Relaxed structures from a DFT study of RuCp2 adsorbed on bare monoclinic HfO2(-111)

They can include metastable forms and reference structures, such as a clean host or a free molecule. Learned potentials proposed many of the starting structures, and made any amorphous part.

A slab (C10H10Hf36O72Ru), relaxed in r2SCAN+rVV10 with the first 36 atoms held:
129
Lattice="11.8704 0 0 -4.9449 11.0328 0 0 0 30" pbc="T T F"
O 7.925 3.174 5
O 2.319 6.852 5
O -3.286 10.529 5
O 10.59 0.415 5.448
O 4.985 4.093 5.448
O -0.62 7.771 5.448
O 4.385 0.5 5.553
O -1.22 4.177 5.553
O 5.045 7.855 5.553
O 8.164 0.628 5.949
Hf 9.442 2.306 5.904
O 2.559 4.306 5.949
Hf 3.837 5.984 5.904
O -3.046 7.983 5.949
Hf -1.768 9.662 5.904
O 1.771 1.988 6.135
O 8.036 5.665 6.135
O 2.431 9.343 6.135
Hf 3.791 2.556 6.16
Hf -1.815 6.234 6.16
Hf 4.451 9.911 6.16
Hf 6.25 0.095 6.445
Hf 0.579 0.316 6.425
Hf 0.645 3.773 6.445
Hf 6.844 3.994 6.425
Hf 6.91 7.45 6.445
Hf 1.239 7.671 6.425
O 5.826 2.099 6.943
O 0.221 5.776 6.943
O 6.486 9.454 6.943
O -0.571 2.208 7.154
O 5.695 5.886 7.154
O 0.089 9.564 7.154
O 8.513 3.061 7.492
O 2.908 6.738 7.492
O -2.697 10.416 7.492
O 3.737 2.9 8.127
O -1.867 6.57 8.131
O 4.398 10.258 8.131
O 6.638 0.181 8.498
O 1.031 3.861 8.496
O 7.299 7.537 8.495
O 0.226 0.263 8.733
O 6.49 3.941 8.735
O 0.888 7.619 8.733
Hf 5.487 2.026 9.04
Hf -0.118 5.699 9.033
Hf 6.144 9.38 9.031
O 4.215 0.428 9.193
O -1.393 4.109 9.198
O 4.869 7.789 9.174
Hf -0.284 2.241 9.271
Hf 5.977 5.919 9.271
Hf 0.375 9.596 9.271
Hf 8.537 3.53 9.505
Hf 2.935 7.222 9.497
Hf -2.67 10.895 9.497
O 9.65 1.67 9.582
O 4.043 5.354 9.592
O -1.568 9.025 9.571
Hf 8.369 0.085 9.747
Hf 2.769 3.755 9.742
Hf -2.837 7.437 9.736
O 1.762 1.839 10.042
O 8.03 5.513 10.042
O 2.426 9.199 10.045
O 7.229 1.918 10.28
O 1.617 5.599 10.28
O -3.991 9.274 10.278
O 4.484 2.868 10.632
O -1.086 6.563 10.646
O 5.171 10.232 10.647
O -0.244 2.739 11.276
O 6.027 6.471 11.261
O 0.396 10.057 11.28
O 8.841 3.567 11.634
O 3.223 7.26 11.619
O -2.38 10.921 11.613
O 8.03 0.019 11.841
O 2.436 3.689 11.841
O -3.171 7.362 11.827
Hf 1.418 1.786 12.341
Hf 7.681 5.468 12.307
Hf 2.008 5.693 12.329
Hf 2.072 9.148 12.346
Hf -3.598 9.361 12.328
Hf 7.605 2.019 12.361
O 6.449 3.823 12.427
O 0.224 0.119 12.615
Hf 4.463 3.224 12.614
Hf -1.139 6.904 12.614
O 0.882 7.476 12.646
Hf 5.131 10.59 12.612
O 5.676 1.478 12.747
O 0.096 5.161 12.846
Hf -1.176 3.474 12.863
Hf 5.081 7.166 12.856
O 6.37 8.839 12.878
Hf -0.531 10.838 12.856
O 9.516 1.59 13.211
O 3.866 5.304 13.232
O -1.74 8.958 13.232
O 3.26 1.67 13.326
O -2.34 5.366 13.328
O 3.931 9.05 13.33
O 0.34 2.603 13.775
O 6.583 6.246 13.758
O 0.989 9.973 13.773
H 8.126 3.629 14.98
C 7.249 3.04 15.219
H 5.654 4.603 15.179
C 5.921 3.572 15.362
H 8.043 0.958 15.532
C 7.207 1.64 15.544
C 5.066 2.496 15.775
C 5.862 1.313 15.894
H 4.006 2.566 15.964
H 5.514 0.329 16.165
Ru 6.612 2.82 17.277
H 8.768 4.481 18.333
C 7.918 3.897 18.65
H 6.248 5.385 18.616
C 6.583 4.377 18.8
H 8.79 1.858 18.966
C 7.928 2.507 18.982
C 5.766 3.283 19.225
C 6.599 2.128 19.341
H 4.707 3.324 19.426
H 6.28 1.144 19.644

A slab (C10H10Hf36O72Ru), relaxed in r2SCAN+rVV10 with the first 36 atoms held:
129
Lattice="11.8704 0 0 -4.9449 11.0328 0 0 0 30" pbc="T T F"
O 7.925 3.174 5
O 2.319 6.852 5
O -3.286 10.529 5
O 10.59 0.415 5.448
O 4.985 4.093 5.448
O -0.62 7.771 5.448
O 4.385 0.5 5.553
O -1.22 4.177 5.553
O 5.045 7.855 5.553
O 8.164 0.628 5.949
Hf 9.442 2.306 5.904
O 2.559 4.306 5.949
Hf 3.837 5.984 5.904
O -3.046 7.983 5.949
Hf -1.768 9.662 5.904
O 1.771 1.988 6.135
O 8.036 5.665 6.135
O 2.431 9.343 6.135
Hf 3.791 2.556 6.16
Hf -1.815 6.234 6.16
Hf 4.451 9.911 6.16
Hf 6.25 0.095 6.445
Hf 0.579 0.316 6.425
Hf 0.645 3.773 6.445
Hf 6.844 3.994 6.425
Hf 6.91 7.45 6.445
Hf 1.239 7.671 6.425
O 5.826 2.099 6.943
O 0.221 5.776 6.943
O 6.486 9.454 6.943
O -0.571 2.208 7.154
O 5.695 5.886 7.154
O 0.089 9.564 7.154
O 8.513 3.061 7.492
O 2.908 6.738 7.492
O -2.697 10.416 7.492
O 3.738 2.902 8.131
O -1.868 6.576 8.127
O 4.398 10.247 8.131
O 6.639 0.181 8.495
O 1.033 3.858 8.498
O 7.296 7.538 8.495
O 0.228 0.263 8.734
O 6.491 3.94 8.733
O 0.886 7.618 8.735
Hf 5.484 2.025 9.031
Hf -0.117 5.703 9.04
Hf 6.147 9.376 9.033
O 4.21 0.433 9.176
O -1.389 4.105 9.195
O 4.873 7.785 9.199
Hf -0.285 2.239 9.271
Hf 5.981 5.918 9.271
Hf 0.373 9.596 9.271
Hf 8.541 3.539 9.497
Hf 2.931 7.207 9.506
Hf -2.67 10.899 9.498
O 9.642 1.669 9.57
O 4.046 5.347 9.582
O -1.562 9.031 9.591
Hf 8.374 0.08 9.737
Hf 2.764 3.762 9.748
Hf -2.836 7.432 9.741
O 1.766 1.843 10.045
O 8.029 5.516 10.041
O 2.425 9.189 10.043
O 7.22 1.918 10.278
O 1.624 5.596 10.281
O -3.988 9.276 10.28
O 4.512 2.876 10.647
O -1.12 6.547 10.63
O 5.18 10.24 10.646
O -0.264 2.697 11.28
O 6.025 6.416 11.276
O 0.421 10.143 11.264
O 8.832 3.565 11.614
O 3.235 7.242 11.635
O -2.381 10.935 11.62
O 8.04 0.005 11.827
O 2.424 3.695 11.842
O -3.169 7.364 11.841
Hf 1.413 1.79 12.345
Hf 7.613 2.004 12.328
Hf 7.686 5.462 12.342
Hf 2.076 9.143 12.31
Hf -3.596 9.369 12.33
Hf 2.001 5.694 12.366
O 0.845 7.498 12.439
O 0.223 0.118 12.648
Hf 4.472 3.233 12.611
O 6.491 3.794 12.615
Hf -1.142 6.9 12.611
Hf 5.127 10.579 12.615
O 0.069 5.152 12.739
O 6.362 8.836 12.845
O 5.711 1.482 12.877
Hf -1.19 3.481 12.855
Hf 5.092 7.15 12.861
Hf -0.523 10.84 12.859
O 9.47 1.601 13.232
O 3.919 5.263 13.205
O -1.737 8.978 13.233
O 3.272 1.694 13.331
O -2.343 5.348 13.329
O 3.927 9.042 13.327
O 0.329 2.615 13.773
O 6.607 6.279 13.774
O 0.98 9.924 13.761
H 2.609 7.187 14.96
C 1.709 6.634 15.201
H 0.187 8.269 15.233
H 2.408 4.505 15.442
C 0.413 7.224 15.394
C 1.608 5.227 15.493
C -0.481 6.179 15.799
C 0.258 4.957 15.87
H -1.532 6.294 16.019
H -0.128 3.984 16.126
Ru 1.121 6.383 17.269
H 3.422 7.849 18.306
C 2.539 7.321 18.632
H 0.984 8.928 18.691
C 1.248 7.892 18.835
H 3.268 5.215 18.863
C 2.457 5.924 18.924
C 1.114 5.633 19.311
C 0.365 6.848 19.253
H -0.682 6.96 19.487
H 0.731 4.665 19.595

A slab (C10H10Hf36O72Ru), relaxed in r2SCAN+rVV10 with the first 36 atoms held:
129
Lattice="11.8704 0 0 -4.9449 11.0328 0 0 0 30" pbc="T T F"
O 7.925 3.174 5
O 2.319 6.852 5
O -3.286 10.529 5
O 10.59 0.415 5.448
O 4.985 4.093 5.448
O -0.62 7.771 5.448
O 4.385 0.5 5.553
O -1.22 4.177 5.553
O 5.045 7.855 5.553
O 8.164 0.628 5.949
Hf 9.442 2.306 5.904
O 2.559 4.306 5.949
Hf 3.837 5.984 5.904
O -3.046 7.983 5.949
Hf -1.768 9.662 5.904
O 1.771 1.988 6.135
O 8.036 5.665 6.135
O 2.431 9.343 6.135
Hf 3.791 2.556 6.16
Hf -1.815 6.234 6.16
Hf 4.451 9.911 6.16
Hf 6.25 0.095 6.445
Hf 0.579 0.316 6.425
Hf 0.645 3.773 6.445
Hf 6.844 3.994 6.425
Hf 6.91 7.45 6.445
Hf 1.239 7.671 6.425
O 5.826 2.099 6.943
O 0.221 5.776 6.943
O 6.486 9.454 6.943
O -0.571 2.208 7.154
O 5.695 5.886 7.154
O 0.089 9.564 7.154
O 8.513 3.061 7.492
O 2.908 6.738 7.492
O -2.697 10.416 7.492
O 3.739 2.893 8.131
O -1.867 6.581 8.131
O 4.398 10.255 8.127
O 6.636 0.183 8.495
O 1.034 3.86 8.495
O 7.298 7.536 8.498
O 0.226 0.263 8.736
O 6.493 3.942 8.734
O 0.886 7.618 8.733
Hf 5.487 2.021 9.033
Hf -0.121 5.703 9.031
Hf 6.148 9.381 9.04
O 4.213 0.431 9.198
O -1.396 4.111 9.173
O 4.876 7.783 9.193
Hf -0.287 2.241 9.271
Hf 5.981 5.918 9.272
Hf 0.376 9.597 9.271
Hf 8.54 3.544 9.497
Hf 2.935 7.217 9.497
Hf -2.673 10.885 9.505
O 9.648 1.676 9.593
O 4.038 5.347 9.572
O -1.559 9.025 9.582
Hf 8.375 0.077 9.742
Hf 2.769 3.759 9.736
Hf -2.841 7.44 9.748
O 1.765 1.836 10.042
O 8.031 5.521 10.046
O 2.423 9.194 10.041
O 7.223 1.922 10.28
O 1.615 5.597 10.278
O -3.981 9.274 10.28
O 4.519 2.885 10.646
O -1.094 6.553 10.647
O 5.144 10.222 10.632
O -0.237 2.796 11.261
O 6.002 6.38 11.28
O 0.419 10.096 11.276
O 8.829 3.582 11.619
O 3.227 7.244 11.613
O -2.368 10.922 11.634
O 8.042 0.011 11.841
O 2.435 3.685 11.827
O -3.18 7.375 11.841
Hf 1.416 1.79 12.307
Hf 7.614 2.015 12.329
Hf 7.678 5.471 12.346
Hf 2.008 5.684 12.328
Hf 2.08 9.141 12.341
O 0.184 0.146 12.424
Hf -3.604 9.374 12.362
Hf 4.467 3.226 12.615
O 6.488 3.799 12.646
Hf -1.133 6.913 12.611
O 0.885 7.474 12.613
Hf 5.124 10.58 12.613
O 6.338 8.834 12.749
O 5.702 1.483 12.847
Hf -1.183 3.488 12.856
O 0.106 5.162 12.879
Hf 5.075 7.161 12.857
Hf -0.513 10.83 12.862
O 9.473 1.626 13.232
O 3.866 5.281 13.232
O -1.69 8.945 13.208
O 3.266 1.689 13.327
O -2.333 5.373 13.33
O 3.922 9.026 13.327
O 0.318 2.567 13.758
O 6.595 6.295 13.774
O 1.002 9.957 13.774
H -3.065 10.982 14.958
H 11.275 0.913 15.182
C -3.939 10.389 15.204
C 6.604 10.916 15.363
H -3.132 8.311 15.513
C -3.971 8.989 15.533
C 5.759 9.837 15.788
C 6.56 8.657 15.899
H 4.7 9.902 15.988
H 6.219 7.672 16.173
Ru -4.548 10.169 17.27
H 2.47 0.926 18.282
C 1.671 0.283 18.617
H -0.095 1.657 18.653
C 0.312 0.671 18.814
H -2.26 9.337 18.879
C -3.162 9.926 18.93
C 6.508 10.554 19.249
C 7.418 9.456 19.324
H 5.455 10.523 19.482
H 7.174 8.449 19.623

A slab (C10H10Hf36O72Ru), relaxed in r2SCAN+rVV10 with the first 36 atoms held:
129
Lattice="11.8704 0 0 -4.9449 11.0328 0 0 0 30" pbc="T T F"
O 7.925 3.174 5
O 2.319 6.852 5
O -3.286 10.529 5
O 10.59 0.415 5.448
O 4.985 4.093 5.448
O -0.62 7.771 5.448
O 4.385 0.5 5.553
O -1.22 4.177 5.553
O 5.045 7.855 5.553
O 8.164 0.628 5.949
Hf 9.442 2.306 5.904
O 2.559 4.306 5.949
Hf 3.837 5.984 5.904
O -3.046 7.983 5.949
Hf -1.768 9.662 5.904
O 1.771 1.988 6.135
O 8.036 5.665 6.135
O 2.431 9.343 6.135
Hf 3.791 2.556 6.16
Hf -1.815 6.234 6.16
Hf 4.451 9.911 6.16
Hf 6.25 0.095 6.445
Hf 0.579 0.316 6.425
Hf 0.645 3.773 6.445
Hf 6.844 3.994 6.425
Hf 6.91 7.45 6.445
Hf 1.239 7.671 6.425
O 5.826 2.099 6.943
O 0.221 5.776 6.943
O 6.486 9.454 6.943
O -0.571 2.208 7.154
O 5.695 5.886 7.154
O 0.089 9.564 7.154
O 8.513 3.061 7.492
O 2.908 6.738 7.492
O -2.697 10.416 7.492
O 3.736 2.896 8.137
O -1.867 6.566 8.131
O 4.398 10.252 8.129
O 6.633 0.186 8.497
O 1.037 3.858 8.5
O 7.297 7.534 8.494
O 0.226 0.263 8.735
O 6.49 3.94 8.735
O 0.884 7.615 8.735
Hf 5.478 2.03 9.045
Hf -0.115 5.697 9.032
Hf 6.145 9.377 9.031
O 4.211 0.43 9.2
O -1.39 4.107 9.194
O 4.873 7.787 9.188
Hf -0.286 2.241 9.272
Hf 5.978 5.916 9.272
Hf 0.374 9.595 9.269
Hf 8.54 3.537 9.5
Hf 2.933 7.221 9.497
Hf -2.673 10.889 9.498
O 9.644 1.671 9.577
O 4.038 5.352 9.583
O -1.568 9.021 9.571
Hf 8.369 0.079 9.739
Hf -2.838 7.429 9.738
Hf 2.78 3.751 9.763
O 8.029 5.513 10.041
O 2.42 9.201 10.028
O 1.761 1.837 10.052
O 7.221 1.919 10.28
O 1.618 5.592 10.283
O -3.995 9.264 10.274
O -1.087 6.557 10.645
O 5.172 10.235 10.644
O 4.517 2.885 10.671
O -0.265 2.723 11.281
O 6.017 6.416 11.272
O 0.401 10.069 11.278
O 8.826 3.571 11.622
O 3.203 7.277 11.61
O -2.394 10.903 11.604
O 8.03 0.003 11.831
O -3.172 7.356 11.829
O 2.425 3.677 11.862
Hf 1.409 1.772 12.33
Hf 7.602 2.007 12.329
Hf 7.676 5.461 12.338
Hf 2.004 5.694 12.323
Hf 2.07 9.143 12.346
Hf -3.606 9.354 12.326
O 0.213 0.114 12.626
O 6.483 3.794 12.636
Hf -1.142 6.896 12.615
O 0.873 7.47 12.645
Hf 5.121 10.579 12.613
Hf 4.454 3.229 12.682
O 0.09 5.151 12.844
O 6.355 8.839 12.843
O 5.698 1.47 12.857
Hf -1.186 3.47 12.871
Hf 5.074 7.153 12.858
Hf -0.536 10.817 12.86
O 3.891 5.323 13.148
O 9.467 1.603 13.231
O -1.742 8.955 13.231
O 3.253 1.628 13.296
O -2.34 5.36 13.332
O 3.927 9.042 13.332
O 0.334 2.594 13.776
O 6.602 6.293 13.766
O 0.984 9.955 13.776
H 5.009 2.372 15.184
H 2.336 2.865 15.402
C 4.551 3.313 15.468
C 3.137 3.545 15.652
C 5.254 4.488 15.902
H 6.318 4.65 15.856
C 2.986 4.864 16.175
C 4.285 5.441 16.328
H 2.047 5.34 16.415
H 4.499 6.431 16.701
Ru 4.14 3.646 17.573
H 5.264 1.086 18.404
H 2.608 1.433 18.704
C 4.781 1.966 18.799
C 3.373 2.15 18.957
C 5.437 3.151 19.251
H 6.502 3.322 19.262
C 3.158 3.452 19.503
H 2.201 3.891 19.739
C 4.434 4.072 19.684
H 4.608 5.059 20.083
